Relaxed structures from a DFT study of these cases:
- (cyclopentadienyl)tris(dimethylamido)hafnium adsorbed on a full inhibitor layer of butanal (bound by butanal → C4H7O* + ½ H2; 3.8 per nm²) on bare Ru(0001)
- the reaction HfCp(NMe2)3 → C11H22HfN3* + H* (by C-H scission; HfCp(NMe2)3 = (cyclopentadienyl)tris(dimethylamido)hafnium) at a full inhibitor layer of butanal (bound by butanal → C4H7O* + ½ H2; 3.8 per nm²) on bare Ru(0001)
- the reaction HfCp(NMe2)3 → Hf(C5H5)(NMe2)2* + NMe2* (HfCp(NMe2)3 = (cyclopentadienyl)tris(dimethylamido)hafnium) at a full inhibitor layer of butanal (bound by butanal → C4H7O* + ½ H2; 3.8 per nm²) on bare Ru(0001)
- the reaction [C4H7O]* + HfCp(NMe2)3 → NMe2* + [C4H7O]Hf(C5H5)(NMe2)2* (HfCp(NMe2)3 = (cyclopentadienyl)tris(dimethylamido)hafnium) at a full inhibitor layer of butanal (bound by butanal → C4H7O* + ½ H2; 3.8 per nm²) on bare Ru(0001)
- (cyclopentadienyl)tris(dimethylamido)hafnium adsorbed on a full inhibitor layer of butanal (bound by butanal → C4H7O* + ½ H2; 3.8 per nm²), less one molecule per cell, on bare Ru(0001)
- the reaction HfCp(NMe2)3 → C11H22HfN3* + H* (by C-H scission; HfCp(NMe2)3 = (cyclopentadienyl)tris(dimethylamido)hafnium) at a full inhibitor layer of butanal (bound by butanal → C4H7O* + ½ H2; 3.8 per nm²), less one molecule per cell, on bare Ru(0001)
- the reaction [C4H7O]* + HfCp(NMe2)3 → NMe2* + [C4H7O]Hf(C5H5)(NMe2)2* (HfCp(NMe2)3 = (cyclopentadienyl)tris(dimethylamido)hafnium) at a full inhibitor layer of butanal (bound by butanal → C4H7O* + ½ H2; 3.8 per nm²), less one molecule per cell, on bare Ru(0001)
- the reaction HfCp(NMe2)3 → Hf(C5H5)(NMe2)2* + NMe2* (HfCp(NMe2)3 = (cyclopentadienyl)tris(dimethylamido)hafnium) at a full inhibitor layer of butanal (bound by butanal → C4H7O* + ½ H2; 3.8 per nm²), less one molecule per cell, on bare Ru(0001)

They can include metastable forms and reference structures, such as a clean host or a free molecule. Learned potentials proposed many of the starting structures, and made any amorphous part.

A slab (C35H65HfN3O6Ru100), relaxed in r2SCAN+rVV10 with the first 50 atoms held:
210
Lattice="13.485 0 0 -6.7425 11.6784 0 0 0 30" pbc="T T F"
Ru 0 1.557 6
Ru 2.697 1.557 6
Ru 5.394 1.557 6
Ru 8.091 1.557 6
Ru 10.788 1.557 6
Ru -1.349 3.893 6
Ru 1.348 3.893 6
Ru 4.045 3.893 6
Ru 6.742 3.893 6
Ru 9.439 3.893 6
Ru -2.697 6.229 6
Ru 0 6.229 6
Ru 2.697 6.229 6
Ru 5.394 6.229 6
Ru 8.091 6.229 6
Ru -4.046 8.564 6
Ru -1.349 8.564 6
Ru 1.348 8.564 6
Ru 4.045 8.564 6
Ru 6.742 8.564 6
Ru -5.394 10.9 6
Ru -2.697 10.9 6
Ru 0 10.9 6
Ru 2.697 10.9 6
Ru 5.394 10.9 6
Ru 1.348 0.779 8.126
Ru 4.045 0.779 8.126
Ru 6.742 0.779 8.126
Ru 9.439 0.779 8.126
Ru 12.136 0.779 8.126
Ru 0 3.114 8.126
Ru 2.697 3.114 8.126
Ru 5.394 3.114 8.126
Ru 8.091 3.114 8.126
Ru 10.788 3.114 8.126
Ru -1.349 5.45 8.126
Ru 1.348 5.45 8.126
Ru 4.045 5.45 8.126
Ru 6.742 5.45 8.126
Ru 9.439 5.45 8.126
Ru -2.697 7.786 8.126
Ru 0 7.786 8.126
Ru 2.697 7.786 8.126
Ru 5.394 7.786 8.126
Ru 8.091 7.786 8.126
Ru -4.046 10.121 8.126
Ru -1.349 10.121 8.126
Ru 1.348 10.121 8.126
Ru 4.045 10.121 8.126
Ru 6.742 10.121 8.126
Ru 2.696 1.553 10.245
Ru 5.394 1.553 10.248
Ru 8.086 1.561 10.243
Ru 10.795 1.555 10.22
Ru 4.04 3.883 10.232
Ru -0.002 6.222 10.231
Ru 8.084 6.235 10.235
Ru 6.744 8.547 10.24
Ru -1.357 8.566 10.237
Ru 4.039 8.564 10.229
Ru -2.696 10.896 10.248
Ru -0.025 10.913 10.249
Ru 2.702 10.887 10.226
Ru 5.374 10.905 10.248
Ru -0.001 1.55 10.27
Ru -1.35 3.874 10.269
Ru 1.342 3.879 10.252
Ru 6.732 3.899 10.286
Ru 9.436 3.887 10.25
Ru -2.7 6.231 10.284
Ru 2.689 6.236 10.256
Ru 5.394 6.221 10.253
Ru -4.047 8.556 10.272
Ru 1.351 8.552 10.256
Ru -5.393 10.898 10.257
Ru 1.336 10.123 12.249
Ru 12.132 0.743 12.294
Ru 1.348 0.762 12.316
Ru 6.761 0.781 12.293
Ru 2.748 3.133 12.286
Ru 5.318 3.121 12.301
Ru 8.142 3.12 12.283
Ru 10.722 3.112 12.31
Ru -1.301 5.43 12.29
Ru 1.288 5.443 12.289
Ru 4.03 5.442 12.259
Ru 9.426 5.457 12.287
Ru -0.008 7.779 12.282
Ru 5.376 7.785 12.29
Ru 8.068 7.793 12.342
Ru -4.066 10.114 12.285
Ru -1.338 10.121 12.312
Ru 4.044 10.108 12.305
Ru 6.741 10.124 12.27
Ru 3.979 0.747 12.429
Ru 9.382 0.736 12.358
Ru -0.069 3.053 12.422
Ru 6.713 5.431 12.404
Ru 2.68 7.745 12.397
Ru -2.686 7.757 12.404
H 6.725 11.627 13.373
O 9.376 2.911 14.113
O 4.046 3.107 14.082
O 0.174 5.3 14.106
H 7.307 1.301 14.235
H -0.364 7.841 14.234
C -1.362 8.41 14.182
C 3.906 8.413 14.179
C 8.271 0.723 14.271
H 8.834 5.557 14.323
C 7.853 6.115 14.264
H 4.911 7.868 14.274
O -1.275 9.725 14.32
O 3.967 9.736 14.313
C 9.42 1.579 14.36
C 4.225 1.791 14.366
C 0.341 3.988 14.402
O 7.923 7.434 14.372
C 3.142 0.887 14.499
H 2.153 1.373 14.469
C -0.745 3.102 14.564
H -1.734 3.562 14.584
C 6.697 5.362 14.627
C 2.76 7.648 14.574
C -2.51 7.679 14.615
H -4.607 9.896 14.582
H 0.92 10.36 14.647
H 6.5 3.211 14.759
H 1.31 3.732 14.842
H -1.983 5.585 14.797
H 3.73 5.73 14.8
H 5.143 1.566 14.914
H 10.248 1.251 14.992
H 5.875 5.994 14.966
H -3.289 8.334 14.996
H 1.963 8.262 14.996
H 12.346 1.054 15.118
H 2.027 5.756 15.217
H 5.798 9.668 15.19
C 1.448 11.182 15.157
C 2.947 6.334 15.287
C 6.816 4.05 15.384
C -2.371 6.397 15.41
H 2.455 10.82 15.352
C -0.622 1.937 15.514
C -4.594 10.478 15.518
H -2.515 10.985 15.46
H 0.428 1.641 15.614
H 7.867 3.86 15.616
H -5.57 10.971 15.572
C -3.477 11.493 15.554
H -3.364 6.077 15.732
H 7.057 8.582 16.048
C 6.213 9.26 16.113
H 6.41 0.103 16.247
H -0.435 6.738 16.321
H -4.512 9.759 16.337
H 4.913 4.13 16.401
H 4.527 11.12 16.407
H 3.254 0.318 16.535
C 0.697 11.478 16.454
C -1.466 6.556 16.633
C 5.972 4.039 16.652
H 11.248 2.646 16.779
C 3.302 6.557 16.758
C -1.198 2.317 16.88
H 4.258 7.081 16.855
H 8.848 7.308 16.853
H 7.928 0.606 17.01
H 0.652 10.59 17.092
H 6.109 3.105 17.205
H -1.476 5.649 17.244
H 2.529 7.169 17.236
H 3.618 9.809 17.162
H -0.632 3.143 17.32
H 6.239 4.866 17.318
H 3.371 5.615 17.308
H -1.784 7.394 17.258
N 5.703 9.58 17.256
C 4.509 10.435 17.254
H 12.306 1.476 17.578
H 7.373 6.831 17.674
C 8.408 7.157 17.846
H -3.139 9.066 18.003
H -5.316 11.01 18.061
H 4.456 10.996 18.189
H 8.939 6.33 18.339
H 0.711 0.876 18.524
N 8.45 8.38 18.632
C -3.682 8.803 18.921
C -5.56 11.648 18.919
H 5.35 6.266 19.096
H 3.565 8.255 19.095
Hf 6.661 9.115 19.17
H 2.132 0.256 19.391
H -3.116 8.003 19.417
H -3.685 9.675 19.577
C 5.339 7.101 19.782
C 4.391 8.157 19.782
N 7.047 10.96 19.867
H -0.528 1.054 20.637
C 6.257 7.335 20.833
C 4.722 9.041 20.829
C -0.023 0.141 20.98
H 7.1 6.713 21.09
H 4.199 9.953 21.075
H 0.882 0.456 21.517
C 5.885 8.545 21.471
H 6.064 11.312 21.686
H 6.396 9.002 22.305

A slab (C35H65HfN3O6Ru100), relaxed in r2SCAN+rVV10 with the first 50 atoms held:
210
Lattice="13.485 0 0 -6.7425 11.6784 0 0 0 30" pbc="T T F"
Ru 0 1.557 6
Ru 2.697 1.557 6
Ru 5.394 1.557 6
Ru 8.091 1.557 6
Ru 10.788 1.557 6
Ru -1.349 3.893 6
Ru 1.348 3.893 6
Ru 4.045 3.893 6
Ru 6.742 3.893 6
Ru 9.439 3.893 6
Ru -2.697 6.229 6
Ru 0 6.229 6
Ru 2.697 6.229 6
Ru 5.394 6.229 6
Ru 8.091 6.229 6
Ru -4.046 8.564 6
Ru -1.349 8.564 6
Ru 1.348 8.564 6
Ru 4.045 8.564 6
Ru 6.742 8.564 6
Ru -5.394 10.9 6
Ru -2.697 10.9 6
Ru 0 10.9 6
Ru 2.697 10.9 6
Ru 5.394 10.9 6
Ru 1.348 0.779 8.126
Ru 4.045 0.779 8.126
Ru 6.742 0.779 8.126
Ru 9.439 0.779 8.126
Ru 12.136 0.779 8.126
Ru 0 3.114 8.126
Ru 2.697 3.114 8.126
Ru 5.394 3.114 8.126
Ru 8.091 3.114 8.126
Ru 10.788 3.114 8.126
Ru -1.349 5.45 8.126
Ru 1.348 5.45 8.126
Ru 4.045 5.45 8.126
Ru 6.742 5.45 8.126
Ru 9.439 5.45 8.126
Ru -2.697 7.786 8.126
Ru 0 7.786 8.126
Ru 2.697 7.786 8.126
Ru 5.394 7.786 8.126
Ru 8.091 7.786 8.126
Ru -4.046 10.121 8.126
Ru -1.349 10.121 8.126
Ru 1.348 10.121 8.126
Ru 4.045 10.121 8.126
Ru 6.742 10.121 8.126
Ru 2.69 1.556 10.238
Ru 5.391 1.552 10.25
Ru 8.084 1.557 10.244
Ru 10.796 1.553 10.226
Ru 1.342 3.88 10.249
Ru 4.041 3.88 10.239
Ru 9.432 3.883 10.25
Ru -0.001 6.223 10.23
Ru 8.081 6.234 10.227
Ru -1.353 8.562 10.235
Ru 4.04 8.57 10.231
Ru 6.747 8.551 10.241
Ru -2.695 10.892 10.232
Ru -0.018 10.911 10.245
Ru 2.708 10.884 10.233
Ru -0.006 1.552 10.271
Ru -1.353 3.878 10.274
Ru 6.729 3.893 10.292
Ru -2.703 6.232 10.28
Ru 2.689 6.241 10.253
Ru 5.399 6.219 10.254
Ru -4.046 8.556 10.267
Ru 1.354 8.556 10.253
Ru -5.396 10.901 10.262
Ru 5.373 10.906 10.254
Ru 12.131 0.745 12.3
Ru 1.356 0.769 12.337
Ru 6.762 0.777 12.298
Ru 2.748 3.131 12.282
Ru 5.314 3.109 12.318
Ru 8.143 3.107 12.283
Ru 10.732 3.114 12.312
Ru 4.03 5.438 12.26
Ru 9.428 5.447 12.285
Ru -1.304 5.457 12.287
Ru 1.287 5.453 12.281
Ru 0 7.785 12.28
Ru 5.388 7.782 12.286
Ru 8.092 7.791 12.342
Ru -4.072 10.105 12.276
Ru -1.331 10.127 12.296
Ru 1.346 10.118 12.254
Ru 4.06 10.104 12.339
Ru 6.754 10.118 12.282
Ru 3.972 0.738 12.39
Ru 9.391 0.735 12.36
Ru -0.079 3.08 12.421
Ru 6.712 5.415 12.411
Ru 2.691 7.749 12.388
Ru -2.679 7.771 12.389
H 6.728 11.638 13.372
O 9.274 2.885 14.144
O 3.933 2.98 14.111
O 0.182 5.393 14.097
C 8.23 0.656 14.241
H 7.233 1.198 14.222
C 7.923 5.989 14.199
H 5.016 7.795 14.175
C 3.994 8.351 14.16
C -1.377 8.542 14.214
H 1.949 1.344 14.318
H 8.866 5.358 14.277
O 8.08 7.304 14.329
H -0.404 7.951 14.296
O -1.267 9.854 14.315
C 2.913 0.777 14.353
C 4.045 1.65 14.367
C 9.341 1.556 14.375
C 0.27 4.072 14.386
O 4.064 9.652 14.374
C -0.885 3.269 14.496
H -1.829 3.824 14.478
H 3.981 5.644 14.466
C 6.701 5.353 14.599
C 2.897 7.516 14.556
C -2.563 7.844 14.596
H 1.055 10.23 14.595
H 1.193 3.757 14.884
H 2.292 5.505 14.934
H 5.978 6.093 14.942
H -3.368 8.517 14.889
H 10.149 1.238 15.036
H 12.064 1.268 15.047
H 4.911 1.371 14.975
H 7.301 3.331 15.014
H 6.611 8.868 15.003
H -4.649 10.582 15.001
H -1.702 5.947 15.14
C 3.176 6.125 15.063
H 2.095 8.04 15.078
C 1.471 11.106 15.123
H -2.919 10.744 15.259
C -3.865 11.287 15.312
H 5.632 3.711 15.427
C 6.654 4.099 15.434
H 2.501 10.836 15.366
H 6.356 11.007 15.409
C -0.896 2.129 15.472
C -2.443 6.652 15.515
H -3.399 6.129 15.571
H 0.131 1.793 15.653
C 6.54 8.642 16.066
H -0.406 11.518 16.123
H 4.865 11.008 16.348
H 6.755 7.63 16.393
C 5.948 10.882 16.414
C 0.638 11.331 16.382
C 3.6 6.086 16.531
H 10.916 2.955 16.571
C 2.626 0.072 16.75
H 4.477 6.716 16.711
H 1.747 0.72 16.812
C 11.922 2.576 16.775
H 3.841 5.066 16.841
H 7.759 0.514 16.944
C 7.094 4.391 16.87
H 8.145 4.695 16.896
C -2.035 7.104 16.922
H -1.031 7.536 16.914
N 6.249 9.549 16.925
H 0.662 10.454 17.034
H 3.479 0.644 17.126
H 6.368 11.631 17.083
H -0.993 3.384 17.241
H 2.785 6.454 17.162
H 6.495 5.202 17.301
H -2.716 7.873 17.299
H -4.278 10.899 17.419
H 11.833 1.76 17.497
H 6.979 3.512 17.511
H 3.366 8.985 17.472
H -2.04 6.266 17.625
H 8.386 6.817 18.063
H 8.449 8.557 18.338
C 3.643 9.122 18.508
H 3.731 11.34 18.697
C 8.283 7.588 18.836
Hf 6.086 9.285 19.09
H 0.906 1.062 19.195
C 3.847 10.368 19.156
H 12.689 0.614 19.33
H 3.841 7.039 19.254
H 6.871 5.432 19.5
N 6.972 7.536 19.48
C 3.888 8.099 19.451
H 9.1 7.463 19.559
C 0.188 0.47 19.78
N -6.179 10.746 19.803
H -4.103 11.114 19.935
C 6.76 6.288 20.175
H -4.623 9.532 20.542
C 4.226 10.115 20.495
C -4.901 10.583 20.472
H 5.761 6.258 20.608
C 4.261 8.709 20.675
H 0.158 0.893 20.794
H 7.49 6.164 20.987
H 4.457 10.858 21.243
H -4.938 10.989 21.492
H 4.522 8.196 21.588

A slab (C24H42O6Ru100), relaxed in r2SCAN+rVV10 with the first 50 atoms held:
172
Lattice="13.485 0 0 -6.7425 11.6784 0 0 0 25" pbc="T T F"
Ru 0 1.557 6
Ru 2.697 1.557 6
Ru 5.394 1.557 6
Ru 8.091 1.557 6
Ru 10.788 1.557 6
Ru -1.349 3.893 6
Ru 1.348 3.893 6
Ru 4.045 3.893 6
Ru 6.742 3.893 6
Ru 9.439 3.893 6
Ru -2.697 6.229 6
Ru 0 6.229 6
Ru 2.697 6.229 6
Ru 5.394 6.229 6
Ru 8.091 6.229 6
Ru -4.046 8.564 6
Ru -1.349 8.564 6
Ru 1.348 8.564 6
Ru 4.045 8.564 6
Ru 6.742 8.564 6
Ru -5.394 10.9 6
Ru -2.697 10.9 6
Ru 0 10.9 6
Ru 2.697 10.9 6
Ru 5.394 10.9 6
Ru 1.348 0.779 8.126
Ru 4.045 0.779 8.126
Ru 6.742 0.779 8.126
Ru 9.439 0.779 8.126
Ru 12.136 0.779 8.126
Ru 0 3.114 8.126
Ru 2.697 3.114 8.126
Ru 5.394 3.114 8.126
Ru 8.091 3.114 8.126
Ru 10.788 3.114 8.126
Ru -1.349 5.45 8.126
Ru 1.348 5.45 8.126
Ru 4.045 5.45 8.126
Ru 6.742 5.45 8.126
Ru 9.439 5.45 8.126
Ru -2.697 7.786 8.126
Ru 0 7.786 8.126
Ru 2.697 7.786 8.126
Ru 5.394 7.786 8.126
Ru 8.091 7.786 8.126
Ru -4.046 10.121 8.126
Ru -1.349 10.121 8.126
Ru 1.348 10.121 8.126
Ru 4.045 10.121 8.126
Ru 6.742 10.121 8.126
Ru 2.69 1.56 10.239
Ru 5.384 1.55 10.25
Ru 8.083 1.56 10.24
Ru 10.8 1.551 10.228
Ru -0.002 6.221 10.239
Ru 8.081 6.233 10.233
Ru -1.356 8.564 10.24
Ru 4.038 8.567 10.237
Ru 6.75 8.559 10.242
Ru -5.407 10.892 10.245
Ru -2.689 10.9 10.237
Ru -0.019 10.911 10.25
Ru 2.704 10.886 10.235
Ru -0.012 1.553 10.254
Ru -1.354 3.881 10.272
Ru 1.353 3.879 10.253
Ru 4.036 3.886 10.254
Ru 6.731 3.899 10.28
Ru 9.435 3.885 10.25
Ru -2.701 6.231 10.285
Ru 2.69 6.238 10.258
Ru 5.391 6.218 10.256
Ru -4.044 8.554 10.275
Ru 1.352 8.555 10.258
Ru 5.374 10.904 10.253
Ru 1.334 0.75 12.296
Ru 9.39 0.74 12.342
Ru 12.15 0.74 12.288
Ru 6.755 0.795 12.305
Ru 2.754 3.117 12.314
Ru 5.382 3.112 12.287
Ru 8.14 3.114 12.282
Ru 10.729 3.119 12.315
Ru -1.3 5.438 12.299
Ru 1.288 5.445 12.293
Ru 4.031 5.43 12.28
Ru 9.425 5.454 12.288
Ru -0.003 7.781 12.287
Ru 5.392 7.784 12.282
Ru 8.078 7.786 12.342
Ru -4.072 10.116 12.282
Ru -1.332 10.121 12.308
Ru 1.342 10.119 12.262
Ru 4.064 10.114 12.327
Ru 6.732 10.136 12.263
Ru 3.982 0.779 12.377
Ru -0.08 3.056 12.392
Ru 6.704 5.428 12.383
Ru -2.676 7.75 12.395
Ru 2.696 7.756 12.374
O 9.3 2.884 14.123
O 0.153 5.292 14.091
C 2.685 0.523 14.173
C 8.242 0.671 14.233
H 1.63 0.98 14.159
H 7.249 1.223 14.217
H 5.066 7.901 14.212
C 4.045 8.439 14.182
C -1.387 8.479 14.229
O 3.304 2.855 14.31
H 8.807 5.501 14.319
C 7.852 6.103 14.257
H -0.394 7.913 14.292
O 4.103 9.741 14.347
O -1.305 9.791 14.315
H -4.142 9.985 14.253
C 9.36 1.557 14.372
C 0.281 3.978 14.4
O 7.964 7.417 14.351
C 3.624 1.571 14.463
C -0.831 3.122 14.521
H -1.806 3.619 14.544
H 3.894 5.682 14.5
C 2.924 7.624 14.549
H 1.056 10.235 14.514
C 6.642 5.426 14.59
C -2.536 7.726 14.618
H 1.237 3.69 14.841
H 12.271 1.029 14.945
H 7.275 3.399 14.913
H 5.894 6.136 14.932
H -3.378 8.336 14.929
C -4.036 10.891 14.917
H 10.18 1.235 15.013
H 2.126 8.179 15.043
H 4.456 1.352 15.139
H 2.229 5.675 15.052
C 3.154 6.245 15.113
C 1.459 11.101 15.081
H -1.45 5.979 15.224
H 5.582 3.715 15.283
C -0.733 1.905 15.407
C 6.597 4.127 15.356
H -3.186 5.814 15.388
H -3.053 10.744 15.369
H -6.142 10.821 15.42
H 2.476 10.822 15.359
H 0.317 1.631 15.528
C -2.357 6.514 15.5
C -5.172 10.751 15.922
H -0.451 11.531 16.009
C 0.573 11.296 16.307
H -5.125 9.782 16.421
C 3.651 6.273 16.558
H 11.093 2.493 16.685
H 4.576 6.846 16.653
H -5.115 11.539 16.678
C 12.135 2.177 16.779
C 6.982 4.33 16.824
H 7.698 0.436 16.923
H 8.017 4.672 16.901
H 3.83 5.26 16.926
H 0.542 10.391 16.917
C -2.27 6.95 16.965
H -1.42 7.62 17.121
H 2.903 6.743 17.202
H -0.809 2.977 17.288
H 6.347 5.076 17.306
H -3.175 7.481 17.273
H 12.167 1.285 17.409
H 6.891 3.396 17.384
H -2.145 6.086 17.622

A slab (C35H65HfN3O6Ru100), relaxed in r2SCAN+rVV10 with the first 50 atoms held:
210
Lattice="13.485 0 0 -6.7425 11.6784 0 0 0 30" pbc="T T F"
Ru 0 1.557 6
Ru 2.697 1.557 6
Ru 5.394 1.557 6
Ru 8.091 1.557 6
Ru 10.788 1.557 6
Ru -1.349 3.893 6
Ru 1.348 3.893 6
Ru 4.045 3.893 6
Ru 6.742 3.893 6
Ru 9.439 3.893 6
Ru -2.697 6.229 6
Ru 0 6.229 6
Ru 2.697 6.229 6
Ru 5.394 6.229 6
Ru 8.091 6.229 6
Ru -4.046 8.564 6
Ru -1.349 8.564 6
Ru 1.348 8.564 6
Ru 4.045 8.564 6
Ru 6.742 8.564 6
Ru -5.394 10.9 6
Ru -2.697 10.9 6
Ru 0 10.9 6
Ru 2.697 10.9 6
Ru 5.394 10.9 6
Ru 1.348 0.779 8.126
Ru 4.045 0.779 8.126
Ru 6.742 0.779 8.126
Ru 9.439 0.779 8.126
Ru 12.136 0.779 8.126
Ru 0 3.114 8.126
Ru 2.697 3.114 8.126
Ru 5.394 3.114 8.126
Ru 8.091 3.114 8.126
Ru 10.788 3.114 8.126
Ru -1.349 5.45 8.126
Ru 1.348 5.45 8.126
Ru 4.045 5.45 8.126
Ru 6.742 5.45 8.126
Ru 9.439 5.45 8.126
Ru -2.697 7.786 8.126
Ru 0 7.786 8.126
Ru 2.697 7.786 8.126
Ru 5.394 7.786 8.126
Ru 8.091 7.786 8.126
Ru -4.046 10.121 8.126
Ru -1.349 10.121 8.126
Ru 1.348 10.121 8.126
Ru 4.045 10.121 8.126
Ru 6.742 10.121 8.126
Ru 5.396 1.555 10.236
Ru 8.089 1.555 10.239
Ru 10.797 1.55 10.233
Ru -1.358 3.88 10.246
Ru 4.037 3.877 10.25
Ru 9.433 3.884 10.241
Ru 8.084 6.235 10.228
Ru -1.343 8.553 10.235
Ru 4.045 8.559 10.238
Ru -2.697 10.888 10.238
Ru -0.017 10.906 10.241
Ru 2.7 10.887 10.227
Ru 5.39 10.889 10.248
Ru 0.01 1.557 10.257
Ru 2.706 1.57 10.267
Ru 1.334 3.87 10.253
Ru 6.732 3.904 10.275
Ru -2.699 6.232 10.273
Ru -0.002 6.223 10.259
Ru 2.689 6.246 10.257
Ru 5.405 6.229 10.258
Ru 1.351 8.546 10.259
Ru -4.043 8.555 10.27
Ru 6.75 8.568 10.267
Ru -5.397 10.891 10.253
Ru 1.346 10.115 12.246
Ru 1.361 0.778 12.273
Ru 6.764 0.776 12.283
Ru 12.135 0.776 12.266
Ru 5.338 3.104 12.298
Ru 8.127 3.114 12.265
Ru 10.712 3.121 12.314
Ru -1.362 5.396 12.303
Ru 1.367 5.455 12.279
Ru 4.073 5.477 12.257
Ru 9.433 5.45 12.282
Ru 0.018 7.732 12.316
Ru 5.388 7.789 12.297
Ru 8.097 7.773 12.329
Ru -4.056 10.111 12.273
Ru -1.315 10.116 12.286
Ru 4.041 10.119 12.293
Ru 3.986 0.724 12.382
Ru 9.375 0.738 12.366
Ru -0.079 3.063 12.421
Ru 2.748 3.18 12.402
Ru 6.717 5.415 12.414
Ru 2.693 7.748 12.425
Ru -2.668 7.76 12.386
Ru 6.754 10.171 12.378
O 1.827 4.323 13.997
O 4.17 2.903 14.09
O 9.276 2.933 14.093
H 11.96 0.525 14.167
H 7.251 1.258 14.215
C 7.886 6.012 14.235
H 4.997 8.009 14.246
C 3.963 8.512 14.179
C -1.334 8.563 14.186
C 8.237 0.712 14.266
C 0.764 3.536 14.311
H -0.572 5.166 14.278
H 8.833 5.4 14.331
O 8.034 7.332 14.331
H -0.402 7.914 14.316
O 3.971 9.825 14.319
O -1.142 9.865 14.298
C 3.113 0.732 14.418
H 2.146 1.261 14.418
C 4.258 1.575 14.35
C 9.353 1.607 14.357
C -0.572 4.052 14.355
N 6.64 10.6 14.421
C 6.67 5.372 14.626
C 2.872 7.698 14.622
C -2.581 7.949 14.555
H 1.049 10.314 14.706
H 3.519 5.617 14.799
H -3.336 8.694 14.796
C 12.709 0.09 14.882
H 5.155 1.273 14.894
H 10.167 1.322 15.027
H 1.019 2.718 14.993
H 7.352 3.381 15.033
H 5.923 6.097 14.952
H 2.054 8.293 15.029
H -4.333 10.506 15.081
H -0.102 0.898 15.195
H 7.31 8.778 15.212
C 1.473 11.201 15.197
H 10.979 3.895 15.285
H -1.872 6.064 15.307
H -2.616 10.763 15.315
H 11.932 2.445 15.378
C -1.49 3.533 15.443
H 5.658 3.671 15.406
C 6.656 4.108 15.448
C 3.168 6.446 15.428
H 2.503 10.939 15.44
C -3.588 11.251 15.377
C 6.828 9.721 15.483
H 1.076 5.931 15.597
C -2.553 6.861 15.595
H -3.543 6.412 15.691
H 5.293 11.53 15.734
H 5.794 9.431 15.916
H 3.998 6.664 16.117
C 1.96 5.986 16.233
H -0.393 11.654 16.207
H 7.461 10.175 16.319
C 0.656 11.48 16.456
H 2.123 4.995 16.663
C 2.9 0.042 16.808
C -0.997 3.928 16.838
H 1.963 0.601 16.881
C 7.032 4.381 16.904
H -0.916 5.011 16.939
C -2.117 7.45 16.942
H -1.061 7.736 16.917
H 7.778 0.684 16.981
H -0.003 3.52 17.04
H 8.039 4.805 16.977
H 3.702 0.708 17.14
H 1.735 6.677 17.051
H 0.688 10.627 17.14
H 6.829 7.586 17.192
H 8.589 7.654 17.244
H -2.687 8.357 17.165
H 2.695 8.444 17.202
H 3.338 10.064 17.299
H -0.059 1.285 17.398
H 6.332 5.085 17.365
H 7.01 3.458 17.492
H -3.895 10.876 17.503
H -1.678 3.565 17.613
H 10.86 0.658 17.83
H -2.261 6.744 17.765
C 7.693 7.654 17.875
C 3.232 9.13 17.861
Hf 6.076 9.872 18.009
C 13.056 0.698 18.222
N 4.529 8.595 18.239
H 3.923 6.579 18.383
C 11.695 0.367 18.452
H 7.677 6.737 18.474
N 7.615 8.84 18.725
H 2.6 9.33 18.74
C 4.412 7.359 18.981
H -3.825 8.87 19.215
C 0.34 0.144 19.265
H 5.395 6.995 19.28
H 1.414 0.207 19.356
C 4.884 11.286 19.642
C -4.809 8.874 19.7
H 3.809 7.499 19.891
H 3.99 10.873 20.082
C 6.203 11.134 20.137
H -4.882 9.766 20.32
H 8.634 7.993 20.354
H 6.482 10.587 21.024
